Relaxed point defects in Cd3In3PAs2Se3 (P3m1)

Each is one defect in a periodic cell, named by the atoms that it adds and removes. Nearby atoms may have rearranged, and its site needn't be the most stable one. Unless it was free, the lattice is the bulk crystal's, which may come from another functional.

In in place of one Se atom (As14Cd21In22P7Se20, charge +2, atomic moments summing to 0.5 μB), relaxed in r2SCAN:
84
Lattice="8.5789 7.4295 0 10.7236 -3.7148 0 4.2894 0 -21.2147" pbc="T T T"
P 4.304 0.008 -21.176
P 8.589 0.009 -21.211
P 12.876 0.004 -21.201
P 17.167 0.009 -21.194
P 10.727 3.723 -21.178
P 15.019 3.72 -21.196
P 19.307 3.724 -21.192
In 10.734 -1.22 -20.491
In 15.026 -1.217 -20.486
In 8.59 2.489 -20.483
In 12.879 2.487 -20.494
In 17.168 2.496 -20.488
In 21.457 2.498 -20.487
In 15.034 6.207 -20.492
Se 10.727 -1.239 -17.833
Se 15.017 -1.235 -17.827
Se 12.866 2.443 -17.839
Se 8.582 2.467 -17.824
Se 17.154 2.476 -17.831
Se 21.439 2.479 -17.828
Se 15.033 6.191 -17.834
Cd 12.878 4.935 -16.959
Cd 12.875 -2.471 -16.874
Cd 6.432 1.236 -16.87
Cd 15.019 1.238 -16.858
Cd 19.293 1.232 -16.874
Cd 17.173 4.948 -16.862
Cd 10.72 1.227 -16.848
As 12.871 4.906 -14.314
As 12.858 -2.478 -14.235
As 6.422 1.225 -14.231
As 10.711 1.21 -14.215
As 15.008 1.22 -14.226
As 19.283 1.226 -14.243
As 17.165 4.944 -14.23
In 4.277 -0.013 -13.468
In 10.714 3.71 -13.487
In 15.028 3.707 -13.456
In 8.563 -0.006 -13.421
In 12.872 0.006 -13.408
In 17.15 -0.004 -13.419
In 19.31 3.706 -13.432
Se 10.768 3.836 -10.759
In 12.86 6.163 -10.819
Se 12.844 0.037 -10.722
Se 17.197 0.034 -10.729
Se 8.575 0.086 -10.725
Se 14.977 3.802 -10.738
Se 19.27 3.798 -10.735
Cd 17.169 2.514 -9.681
Cd 10.713 -1.167 -9.648
Cd 8.588 2.522 -9.635
Cd 12.85 2.503 -9.645
Cd 15.021 -0.725 -9.489
Cd 6.877 -1.336 -9.353
Cd 10.211 6.077 -9.355
As 17.143 2.496 -7.056
As 10.693 -1.218 -7.043
As 4.298 2.474 -6.982
As 8.608 2.518 -7.036
As 12.871 2.46 -7.044
As 6.444 -1.23 -6.857
As 10.699 6.207 -6.869
In 12.834 -2.407 -6.158
In 6.487 1.298 -6.156
In 10.73 1.257 -6.16
In 12.863 4.915 -6.154
In 8.617 -2.484 -6.096
In 15.025 1.268 -6.143
In 8.523 4.974 -6.1
Se 8.597 -2.479 -3.488
Se 12.871 -2.456 -3.536
Se 10.726 1.249 -3.539
Se 6.442 1.262 -3.533
Se 15.01 1.255 -3.527
Se 8.559 4.958 -3.491
Se 12.863 4.959 -3.531
Cd 4.296 0.016 -2.531
Cd 8.583 0.018 -2.516
Cd 12.867 0.013 -2.509
Cd 6.415 3.723 -2.487
Cd 10.724 3.72 -2.512
Cd 15.007 3.727 -2.506
Cd 19.329 3.724 -2.488

In in place of one Se atom (As14Cd21In22P7Se20, charge -2, atomic moments summing to 0.5 μB), relaxed in r2SCAN:
84
Lattice="8.5789 7.4295 0 10.7236 -3.7148 0 4.2894 0 -21.2147" pbc="T T T"
P 10.719 3.699 -21.207
P 15.01 3.692 -21.208
P 19.298 3.709 -21.179
P 12.875 7.408 -21.201
In 10.71 -1.228 -20.484
In 15.007 -1.244 -20.484
In 8.575 2.477 -20.485
In 12.865 2.457 -20.488
In 17.157 2.47 -20.465
In 21.451 2.471 -20.472
In 15.018 6.177 -20.467
Se 15.004 -1.268 -17.844
Se 10.669 -1.236 -17.845
Se 12.865 2.41 -17.848
Se 8.587 2.485 -17.846
Se 17.15 2.453 -17.816
Se 10.73 6.171 -17.831
Se 15.002 6.16 -17.826
Cd 12.822 -2.471 -16.853
Cd 6.454 1.229 -16.838
Cd 10.703 1.227 -16.79
Cd 15.009 1.195 -16.789
Cd 19.311 1.237 -16.786
Cd 12.862 4.876 -16.817
Cd 17.138 4.929 -16.774
As 12.886 -2.501 -14.266
As 6.417 1.212 -14.253
As 10.701 1.224 -14.187
As 15.013 1.199 -14.186
As 8.583 4.949 -14.18
As 17.149 4.927 -14.166
As 12.873 4.96 -14.231
In 12.851 -0.035 -13.373
In 17.177 -0.039 -13.353
In 10.754 3.722 -13.36
In 14.985 3.695 -13.355
In 8.544 0.005 -13.345
In 19.338 3.737 -13.35
In 4.293 0.014 -13.201
Se 8.531 -0.14 -10.69
Se 12.803 0.105 -10.725
Se 15.094 3.53 -10.709
Se 10.623 3.606 -10.705
Se 6.468 3.723 -10.702
Se 19.387 3.699 -10.693
In 4.292 0.015 -10.496
Cd 10.756 -1.251 -9.721
Cd 14.948 -1.166 -9.733
Cd 8.503 2.324 -9.717
Cd 17.292 2.442 -9.679
Cd 12.843 2.544 -9.696
Cd 6.359 -1.468 -9.643
Cd 10.746 6.022 -9.592
As 10.745 -1.258 -7.08
As 15.033 -1.176 -7.059
As 8.577 2.453 -7.078
As 12.885 2.485 -7.059
As 6.494 -1.288 -6.998
As 17.176 2.466 -7.044
As 10.7 6.157 -6.963
In 12.919 -2.458 -6.258
In 6.423 1.229 -6.255
In 10.741 1.235 -6.261
In 8.634 -2.489 -6.164
In 15.027 1.261 -6.164
In 8.569 4.924 -6.17
In 12.894 4.968 -6.2
Se 12.87 -2.474 -3.573
Se 6.428 1.227 -3.573
Se 10.72 1.226 -3.581
Se 8.619 -2.507 -3.502
Se 15.008 1.266 -3.495
Se 8.566 4.913 -3.507
Se 12.873 4.943 -3.527
Cd 4.282 0.004 -2.555
Cd 8.575 -0.003 -2.567
Cd 12.858 -0.004 -2.547
Cd 6.41 3.691 -2.53
Cd 10.735 3.688 -2.538
Cd 15.023 3.737 -2.501
Cd 19.349 3.684 -2.525
P 4.275 -0.006 -0.01
P 8.57 -0.021 -0.021
P 12.856 -0.012 -0.002

In in place of one P atom (As14Cd21In22P6Se21, charge -2), loosely relaxed in r2SCAN:
84
Lattice="8.5789 7.4295 0 10.7236 -3.7148 0 4.2894 0 -21.2147" pbc="T T T"
P 8.678 -0.074 -21.186
P 12.906 0.101 -21.185
P 17.214 0.051 -21.18
P 10.609 3.672 -21.18
P 15 3.658 -21.176
P 19.207 3.748 -21.179
In 10.839 -1.212 -20.496
In 15.054 -1.137 -20.466
In 8.543 2.388 -20.503
In 17.134 2.494 -20.481
In 21.324 2.455 -20.484
In 12.799 2.554 -20.502
In 15.103 6.157 -20.468
Se 10.752 -1.248 -17.806
Se 8.553 2.445 -17.808
Se 12.849 2.497 -17.81
Se 17.15 2.468 -17.794
Se 15.017 -1.165 -17.732
Se 21.374 2.438 -17.741
Se 15.081 6.143 -17.73
Cd 12.898 -2.495 -16.837
Cd 6.406 1.212 -16.828
Cd 10.718 1.234 -16.841
Cd 19.266 1.198 -16.785
Cd 14.992 1.288 -16.776
Cd 17.211 4.928 -16.777
Cd 12.861 4.983 -16.843
As 12.865 -2.477 -14.193
As 6.431 1.234 -14.186
As 10.72 1.234 -14.203
As 8.57 4.939 -14.158
As 17.178 4.937 -14.15
As 12.867 4.952 -14.196
As 15.007 1.254 -14.149
In 4.288 0.009 -13.353
In 8.583 0.007 -13.356
In 12.865 0.008 -13.346
In 17.152 0.002 -13.333
In 10.734 3.718 -13.35
In 15.013 3.74 -13.326
In 19.325 3.713 -13.321
Se 4.27 0.006 -10.695
Se 8.578 -0.019 -10.697
Se 12.861 0 -10.683
Se 17.162 0 -10.679
Se 10.727 3.704 -10.687
Se 15.005 3.719 -10.667
Se 19.307 3.705 -10.664
Cd 6.415 -1.222 -9.687
Cd 10.723 -1.239 -9.661
Cd 15.017 -1.232 -9.685
Cd 8.581 2.455 -9.692
Cd 12.865 2.472 -9.655
Cd 17.152 2.475 -9.664
Cd 10.728 6.177 -9.66
As 10.727 -1.251 -7.053
As 6.397 -1.223 -7.082
As 8.587 2.438 -7.086
As 4.314 2.497 -7.08
As 17.159 2.483 -7.056
As 10.713 6.188 -7.053
As 12.866 2.474 -7.042
In 12.908 -2.454 -6.227
In 8.547 -2.444 -6.231
In 10.732 1.232 -6.187
In 6.438 1.25 -6.192
In 15.025 1.259 -6.189
In 8.575 4.92 -6.233
In 12.858 4.964 -6.19
Se 8.519 -2.447 -3.625
Se 6.435 1.236 -3.557
Se 10.733 1.231 -3.553
Se 2.2 1.263 -3.62
Se 15.009 1.251 -3.555
Se 8.564 4.886 -3.628
Se 12.846 4.945 -3.556
Cd 19.3 3.71 -2.669
Cd 4.286 -0.005 -2.501
Cd 8.585 -0.008 -2.501
Cd 12.874 -0.012 -2.495
Cd 6.427 3.719 -2.493
Cd 10.7 3.715 -2.492
Cd 15.008 3.728 -2.494
In 19.287 3.705 -0.02

In in place of one P atom (As14Cd21In22P6Se21, charge -1, atomic moments summing to 0.5 μB), loosely relaxed in r2SCAN:
84
Lattice="8.5789 7.4295 0 10.7236 -3.7148 0 4.2894 0 -21.2147" pbc="T T T"
P 8.696 -0.065 -21.188
P 12.888 0.116 -21.184
P 17.229 0.064 -21.178
P 15.003 3.633 -21.182
P 10.605 3.656 -21.175
In 23.571 3.707 -21.173
P 19.188 3.757 -21.179
In 10.84 -1.214 -20.468
In 15.051 -1.075 -20.513
In 8.537 2.387 -20.474
In 21.272 2.43 -20.514
In 12.797 2.56 -20.473
In 15.153 6.12 -20.536
In 17.135 2.495 -20.44
Se 10.745 -1.247 -17.798
Se 15.016 -1.197 -17.792
Se 21.393 2.448 -17.789
Se 8.556 2.45 -17.799
Se 12.851 2.492 -17.8
Se 17.145 2.472 -17.776
Se 15.053 6.159 -17.805
Cd 12.897 -2.497 -16.831
Cd 6.405 1.208 -16.826
Cd 10.717 1.235 -16.822
Cd 19.282 1.211 -16.789
Cd 14.99 1.253 -16.785
Cd 12.865 4.984 -16.842
Cd 17.178 4.95 -16.788
As 12.869 -2.481 -14.192
As 6.427 1.23 -14.189
As 10.719 1.234 -14.19
As 15.005 1.244 -14.16
As 8.57 4.939 -14.163
As 17.167 4.946 -14.162
As 12.867 4.953 -14.2
In 4.289 0.005 -13.342
In 8.58 0.009 -13.346
In 12.866 0.004 -13.345
In 17.151 0 -13.337
In 10.733 3.721 -13.35
In 15.013 3.734 -13.337
In 19.318 3.715 -13.336
Se 4.28 -0.004 -10.68
Se 8.579 -0.009 -10.684
Se 12.859 -0.006 -10.681
Se 17.156 -0.003 -10.677
Se 10.726 3.711 -10.686
Se 15.01 3.716 -10.675
Se 19.304 3.707 -10.674
Cd 6.428 -1.233 -9.678
Cd 10.721 -1.245 -9.665
Cd 15.01 -1.238 -9.681
Cd 8.582 2.469 -9.687
Cd 12.867 2.471 -9.675
Cd 17.156 2.475 -9.67
Cd 10.722 6.182 -9.664
As 6.418 -1.233 -7.062
As 4.305 2.489 -7.065
As 8.587 2.457 -7.07
As 12.869 2.476 -7.057
As 10.726 -1.247 -7.044
As 17.161 2.481 -7.049
As 10.717 6.189 -7.046
In 8.566 -2.454 -6.21
In 12.897 -2.458 -6.218
In 6.441 1.25 -6.202
In 10.735 1.242 -6.199
In 15.02 1.259 -6.198
In 8.579 4.938 -6.215
In 12.866 4.961 -6.201
Se 8.522 -2.449 -3.566
Se 6.44 1.237 -3.564
Se 10.732 1.226 -3.559
Se 2.212 1.268 -3.573
Se 15.013 1.252 -3.558
Se 8.56 4.885 -3.571
Se 12.844 4.947 -3.561
Cd 19.316 3.717 -2.789
Cd 4.323 -0.021 -2.497
Cd 8.584 0.025 -2.494
Cd 12.876 0.024 -2.488
Cd 6.395 3.696 -2.484
Cd 10.726 3.694 -2.493
Cd 14.976 3.713 -2.488

In in place of one As atom (As13Cd21In22P7Se21, charge -2), loosely relaxed in r2SCAN:
84
Lattice="8.5789 7.4295 0 10.7236 -3.7148 0 4.2894 0 -21.2147" pbc="T T T"
P 15.013 -3.712 -21.212
P 8.573 -0.005 -21.21
P 17.158 -0.009 -21.21
P 19.304 3.711 -21.198
In 10.716 -1.23 -20.456
In 14.987 -1.214 -20.49
In 8.609 2.494 -20.486
In 12.873 2.486 -20.458
In 17.166 2.473 -20.452
In 21.459 2.491 -20.453
In 15.012 6.168 -20.491
Se 14.964 -1.218 -17.882
Se 8.627 2.495 -17.879
Se 15.003 6.136 -17.885
Se 10.707 -1.247 -17.82
Se 12.872 2.472 -17.817
Se 17.165 2.47 -17.816
Se 21.447 2.482 -17.816
Cd 6.434 1.236 -16.906
Cd 12.868 -2.469 -16.762
Cd 10.719 1.234 -16.77
Cd 15.018 1.222 -16.767
Cd 19.307 1.223 -16.765
Cd 12.871 4.956 -16.757
Cd 17.137 4.954 -16.759
In 6.418 1.219 -14.262
As 12.795 -2.459 -14.157
As 10.813 1.142 -14.166
As 15.104 1.322 -14.161
As 19.339 1.28 -14.16
As 12.756 4.943 -14.154
As 17.14 4.944 -14.153
In 13.01 0.029 -13.386
In 10.687 3.622 -13.401
In 14.949 3.796 -13.392
In 4.228 0.019 -13.333
In 8.616 0.023 -13.312
In 17.221 0.012 -13.312
In 19.269 3.739 -13.349
Se 12.898 -0.003 -10.691
Se 10.702 3.684 -10.697
Se 14.993 3.737 -10.693
Se 19.296 3.709 -10.664
Se 4.227 -0.031 -10.607
Se 8.641 -0.04 -10.593
Se 17.164 0.066 -10.597
Cd 10.782 -1.257 -9.654
Cd 6.428 -1.214 -9.705
Cd 15.036 -1.25 -9.7
Cd 8.562 2.46 -9.691
Cd 12.862 2.476 -9.714
Cd 17.133 2.531 -9.654
Cd 10.69 6.147 -9.668
As 6.436 -1.239 -7.059
As 4.287 2.477 -7.058
As 8.579 2.476 -7.051
As 12.866 2.475 -7.073
As 10.742 -1.253 -7.026
As 17.153 2.492 -7.025
As 10.716 6.179 -7.036
In 8.582 -2.453 -6.195
In 12.889 -2.477 -6.194
In 6.436 1.247 -6.224
In 10.73 1.245 -6.228
In 15.012 1.249 -6.218
In 8.576 4.96 -6.202
In 12.877 4.959 -6.219
Se 6.415 1.244 -3.566
Se 10.721 1.217 -3.568
Se 15.008 1.237 -3.556
Se 12.87 4.939 -3.557
Se 8.572 -2.474 -3.538
Se 2.15 1.228 -3.538
Se 8.586 4.95 -3.549
Cd 4.294 -0.016 -2.526
Cd 8.558 0.015 -2.546
Cd 12.868 -0.002 -2.528
Cd 6.439 3.721 -2.544
Cd 10.727 3.688 -2.548
Cd 15.012 3.708 -2.518
Cd 19.298 3.712 -2.528
P 8.549 0.012 -0.017
P 6.453 3.729 -0.014
P 10.732 3.684 -0.018

In in place of one As atom (As13Cd21In22P7Se21, charge -1, atomic moments summing to 0.6 μB), loosely relaxed in r2SCAN:
84
Lattice="8.5789 7.4295 0 10.7236 -3.7148 0 4.2894 0 -21.2147" pbc="T T T"
P 19.304 3.714 -21.196
In 10.725 -1.229 -20.461
In 14.994 -1.215 -20.519
In 8.609 2.497 -20.531
In 12.869 2.489 -20.464
In 17.166 2.476 -20.464
In 21.457 2.491 -20.465
In 15.019 6.168 -20.518
Se 14.978 -1.209 -17.9
Se 8.649 2.511 -17.916
Se 15.019 6.126 -17.899
Se 10.737 -1.248 -17.807
Se 12.862 2.483 -17.809
Se 17.162 2.47 -17.816
Se 21.442 2.475 -17.813
Cd 6.466 1.243 -17.031
Cd 12.902 -2.479 -16.785
Cd 10.712 1.236 -16.782
Cd 15.014 1.23 -16.79
Cd 19.298 1.222 -16.775
Cd 12.876 4.973 -16.783
Cd 17.157 4.957 -16.785
In 6.455 1.258 -14.382
As 12.921 -2.477 -14.161
As 10.672 1.183 -14.161
As 19.274 1.214 -14.157
As 14.983 1.319 -14.176
As 17.214 4.868 -14.169
As 12.807 4.978 -14.159
In 12.874 0.026 -13.378
In 10.689 3.669 -13.368
In 14.984 3.777 -13.371
In 8.538 -0.116 -13.261
In 17.068 0.018 -13.276
In 19.372 3.677 -13.345
In 4.309 -0.007 -13.179
Se 12.879 0.003 -10.695
Se 10.711 3.697 -10.688
Se 14.999 3.74 -10.69
Se 19.309 3.714 -10.673
Se 8.622 -0.033 -10.587
Se 17.153 0.07 -10.595
Se 4.246 -0.019 -10.534
Cd 15.021 -1.209 -9.664
Cd 8.564 2.475 -9.68
Cd 12.866 2.478 -9.7
Cd 10.781 -1.256 -9.642
Cd 6.448 -1.238 -9.646
Cd 17.142 2.543 -9.644
Cd 10.67 6.144 -9.633
As 8.579 2.48 -7.053
As 12.868 2.479 -7.071
As 6.438 -1.239 -7.024
As 10.736 -1.248 -7.024
As 15.008 -1.227 -7.039
As 17.158 2.497 -7.025
As 10.718 6.186 -7.018
In 8.586 -2.454 -6.181
In 12.885 -2.468 -6.188
In 10.73 1.25 -6.227
In 6.436 1.256 -6.219
In 15.015 1.261 -6.211
In 8.575 4.963 -6.199
In 12.875 4.957 -6.207
Se 6.418 1.248 -3.567
Se 10.719 1.219 -3.575
Se 15.011 1.244 -3.557
Se 12.868 4.935 -3.554
Se 8.59 4.953 -3.553
Se 8.574 -2.472 -3.532
Se 2.15 1.228 -3.538
Cd 8.557 0.019 -2.55
Cd 6.443 3.726 -2.557
Cd 10.725 3.684 -2.552
Cd 4.298 -0.019 -2.538
Cd 12.869 0.002 -2.545
Cd 15.012 3.711 -2.519
Cd 19.3 3.712 -2.534
P 4.292 -0.007 -0.004
P 8.554 0.015 -0.018
P 12.868 -0.002 -0.012
P 6.455 3.733 -0.027
P 10.729 3.682 -0.02
P 8.581 7.428 0

In in place of one Cd atom (As14Cd20In22P7Se21, charge +1), relaxed in r2SCAN:
84
Lattice="8.5789 7.4295 0 10.7236 -3.7148 0 4.2894 0 -21.2147" pbc="T T T"
P 4.289 -0.001 -21.202
P 8.576 -0.002 -21.202
P 12.863 0 -21.202
P 17.158 -0.004 -21.199
P 10.723 3.712 -21.202
P 15.013 3.711 -21.197
P 19.303 3.71 -21.203
In 10.725 -1.232 -20.479
In 15.013 -1.23 -20.479
In 8.584 2.483 -20.475
In 12.871 2.485 -20.474
In 17.163 2.483 -20.476
In 21.452 2.483 -20.477
In 15.015 6.198 -20.477
Se 10.724 -1.24 -17.817
Se 15.013 -1.241 -17.817
Se 8.588 2.47 -17.812
Se 12.866 2.478 -17.812
Se 17.163 2.471 -17.815
Se 21.444 2.467 -17.814
Se 15.009 6.186 -17.816
Cd 12.869 -2.483 -16.832
Cd 6.438 1.235 -16.835
Cd 10.732 1.232 -16.809
Cd 15.015 1.24 -16.833
Cd 19.302 1.23 -16.81
Cd 12.867 4.954 -16.81
Cd 17.158 4.952 -16.829
As 12.861 -2.486 -14.198
As 6.448 1.232 -14.201
As 10.737 1.234 -14.177
As 15.015 1.249 -14.201
As 8.576 4.942 -14.176
As 12.866 4.96 -14.176
As 17.159 4.952 -14.201
In 4.299 0.029 -13.379
In 8.596 0.004 -13.353
In 12.893 -0.002 -13.38
In 17.147 0.001 -13.379
In 15.021 3.735 -13.354
In 19.298 3.718 -13.355
In 10.732 3.722 -13.345
Se 4.292 0.038 -10.663
Se 8.596 -0.007 -10.69
Se 12.907 -0.03 -10.662
Se 17.114 -0.028 -10.662
Se 10.72 3.706 -10.683
Se 14.999 3.72 -10.69
Se 19.296 3.691 -10.691
Cd 10.71 -1.28 -9.659
Cd 6.469 -1.244 -9.659
Cd 8.595 2.452 -9.655
Cd 12.869 2.497 -9.653
Cd 17.138 2.5 -9.659
Cd 10.704 6.175 -9.658
In 15.011 -1.243 -9.65
As 6.43 -1.254 -7.049
As 10.713 -1.232 -7.048
As 4.287 2.476 -7.038
As 8.582 2.481 -7.046
As 12.854 2.479 -7.044
As 17.167 2.477 -7.048
As 10.725 6.178 -7.047
In 8.582 -2.468 -6.185
In 12.832 -2.49 -6.202
In 6.472 1.222 -6.203
In 10.724 1.248 -6.18
In 15.015 1.293 -6.201
In 8.583 4.961 -6.182
In 12.871 4.963 -6.179
Se 2.152 1.24 -3.564
Se 6.421 1.241 -3.564
Se 15.011 1.223 -3.562
Se 8.578 -2.479 -3.546
Se 10.717 1.235 -3.542
Se 12.87 4.945 -3.542
Se 8.58 4.954 -3.544
Cd 4.288 -0.007 -2.527
Cd 8.566 0.001 -2.528
Cd 12.865 -0.002 -2.525
Cd 6.437 3.714 -2.528
Cd 10.722 3.713 -2.522
Cd 15.018 3.701 -2.528
Cd 19.31 3.72 -2.529

Se in place of one P atom (As32Cd48In48P15Se49, charge +1), relaxed in r2SCAN:
192
Lattice="17.1578 0 0 8.5789 14.8591 0 0 0 21.2147" pbc="T T T"
Se 0.001 -0.001 0.015
P 6.438 3.716 -0.001
P 10.718 3.719 -0.001
P 8.576 7.423 -0.001
P 17.157 7.434 0
P 15.015 11.142 0.001
P 19.298 11.144 0.001
In 8.579 2.481 0.743
In 6.436 6.189 0.743
In 10.719 6.191 0.744
In 15.008 6.225 0.744
In 19.308 6.223 0.742
In 12.892 9.887 0.743
In 17.158 9.908 0.744
In 21.423 9.888 0.742
In 15.042 13.611 0.742
In 19.274 13.613 0.742
In 4.309 2.488 0.756
In 12.848 2.492 0.757
In 17.156 2.666 0.786
In 8.578 9.881 0.758
In 10.885 13.524 0.786
In 23.428 13.528 0.787
Se 4.295 2.478 3.399
Se 8.578 2.477 3.394
Se 12.861 2.48 3.4
Se 17.157 2.465 3.404
Se 6.435 6.188 3.394
Se 10.721 6.189 3.394
Se 15.013 6.186 3.393
Se 19.301 6.184 3.392
Se 8.577 9.895 3.401
Se 12.865 9.906 3.393
Se 17.157 9.905 3.395
Se 21.449 9.905 3.393
Se 10.715 13.621 3.404
Se 15.009 13.621 3.392
Se 19.305 13.622 3.393
Se 23.598 13.623 3.405
Cd 2.167 1.247 4.428
Cd 6.44 1.235 4.411
Cd 10.715 1.236 4.411
Cd 14.988 1.249 4.429
Cd 4.291 4.957 4.411
Cd 8.578 4.951 4.409
Cd 12.864 4.959 4.412
Cd 17.156 4.962 4.418
Cd 6.427 8.658 4.412
Cd 10.727 8.66 4.411
Cd 15.014 8.667 4.405
Cd 19.299 8.665 4.405
Cd 8.577 12.353 4.43
Cd 12.879 12.374 4.419
Cd 17.157 12.38 4.405
Cd 21.433 12.373 4.42
As 2.145 1.239 7.04
As 6.436 1.241 7.028
As 10.721 1.241 7.028
As 15.011 1.24 7.042
As 4.292 4.954 7.028
As 8.578 4.953 7.026
As 12.865 4.954 7.028
As 17.157 4.953 7.034
As 6.434 8.665 7.028
As 10.722 8.665 7.028
As 15.011 8.667 7.023
As 19.304 8.666 7.023
As 8.578 12.381 7.042
As 12.868 12.382 7.034
As 17.157 12.385 7.023
As 21.446 12.383 7.035
In -0.001 -0.001 7.881
In 4.297 -0.001 7.876
In 8.578 -0.001 7.872
In 12.86 -0.001 7.877
In 2.148 3.721 7.876
In 6.436 3.715 7.872
In 10.721 3.715 7.873
In 15.008 3.721 7.876
In 4.288 7.429 7.872
In 8.578 7.426 7.872
In 12.868 7.429 7.872
In 17.157 7.434 7.869
In 6.429 11.137 7.877
In 10.727 11.137 7.876
In 15.017 11.141 7.87
In 19.297 11.14 7.87
Se 0 -0.001 10.533
Se 8.578 -0.001 10.525
Se 2.143 3.714 10.529
Se 6.433 3.713 10.526
Se 10.724 3.713 10.527
Se 15.014 3.714 10.53
Se 4.289 7.428 10.525
Se 8.579 7.429 10.526
Se 12.868 7.429 10.525
Se 17.157 7.428 10.522
Se 6.433 11.144 10.53
Se 10.724 11.144 10.529
Se 15.013 11.143 10.523
Se 19.302 11.143 10.523
Se 12.868 14.857 10.529
Se 21.446 14.857 10.53
Cd 4.289 2.475 11.536
Cd 8.578 2.475 11.533
Cd 12.867 2.476 11.537
Cd 17.156 2.477 11.54
Cd 6.433 6.19 11.533
Cd 10.723 6.19 11.533
Cd 15.012 6.193 11.536
Cd 19.301 6.193 11.535
Cd 8.578 9.904 11.536
Cd 12.87 9.903 11.536
Cd 17.156 9.904 11.536
Cd 21.443 9.903 11.536
Cd 10.724 13.619 11.54
Cd 15.014 13.618 11.536
Cd 19.298 13.618 11.536
Cd 23.59 13.62 11.541
As 4.296 2.482 14.16
As 8.578 2.48 14.155
As 12.861 2.482 14.161
As 17.157 2.482 14.166
As 6.435 6.192 14.155
As 10.721 6.192 14.155
As 15.01 6.196 14.158
As 19.304 6.196 14.158
As 8.578 9.899 14.16
As 12.87 9.904 14.158
As 17.157 9.907 14.158
As 21.444 9.904 14.158
As 10.726 13.62 14.166
As 15.016 13.622 14.158
As 19.298 13.622 14.158
As 23.588 13.621 14.167
In 2.15 1.242 14.982
In 6.438 1.237 14.995
In 10.718 1.237 14.995
In 15.006 1.243 14.984
In 4.29 4.958 14.994
In 8.578 4.953 14.994
In 12.867 4.959 14.994
In 17.157 4.963 14.99
In 6.43 8.665 14.994
In 10.727 8.665 14.994
In 15.015 8.67 15
In 19.299 8.67 15
In 8.578 12.375 14.982
In 12.875 12.378 14.991
In 17.157 12.38 15
In 21.439 12.379 14.991
Se 6.437 1.241 17.656
Se 10.719 1.242 17.656
Se 2.17 1.251 17.663
Se 14.988 1.254 17.663
Se 4.295 4.953 17.656
Se 8.578 4.952 17.653
Se 12.863 4.955 17.656
Se 17.159 4.964 17.652
Se 6.435 8.662 17.656
Se 10.721 8.661 17.656
Se 15.013 8.667 17.657
Se 19.303 8.668 17.657
Se 8.577 12.352 17.663
Se 12.875 12.376 17.652
Se 17.157 12.382 17.657
Se 21.437 12.378 17.653
Cd 8.578 14.858 18.491
Cd 6.438 3.716 18.668
Cd 10.718 3.717 18.668
Cd 15.013 3.744 18.658
Cd 19.302 3.741 18.657
Cd 8.577 7.422 18.668
Cd 12.87 7.431 18.667
Cd 17.157 7.439 18.671
Cd 21.443 7.43 18.667
Cd 10.745 11.128 18.657
Cd 15.019 11.139 18.671
Cd 19.293 11.14 18.671
Cd 23.565 11.13 18.659
Cd 12.892 14.843 18.658
Cd 21.422 14.845 18.659
Cd 17.157 14.855 18.667
P 4.324 0.013 21.208
P 8.578 0.013 21.21
P 12.831 0.018 21.209
P 2.174 3.738 21.207
P 14.981 3.741 21.208
P 4.3 7.424 21.21
P 12.856 7.423 21.21
P 6.43 11.105 21.208
P 10.727 11.103 21.207
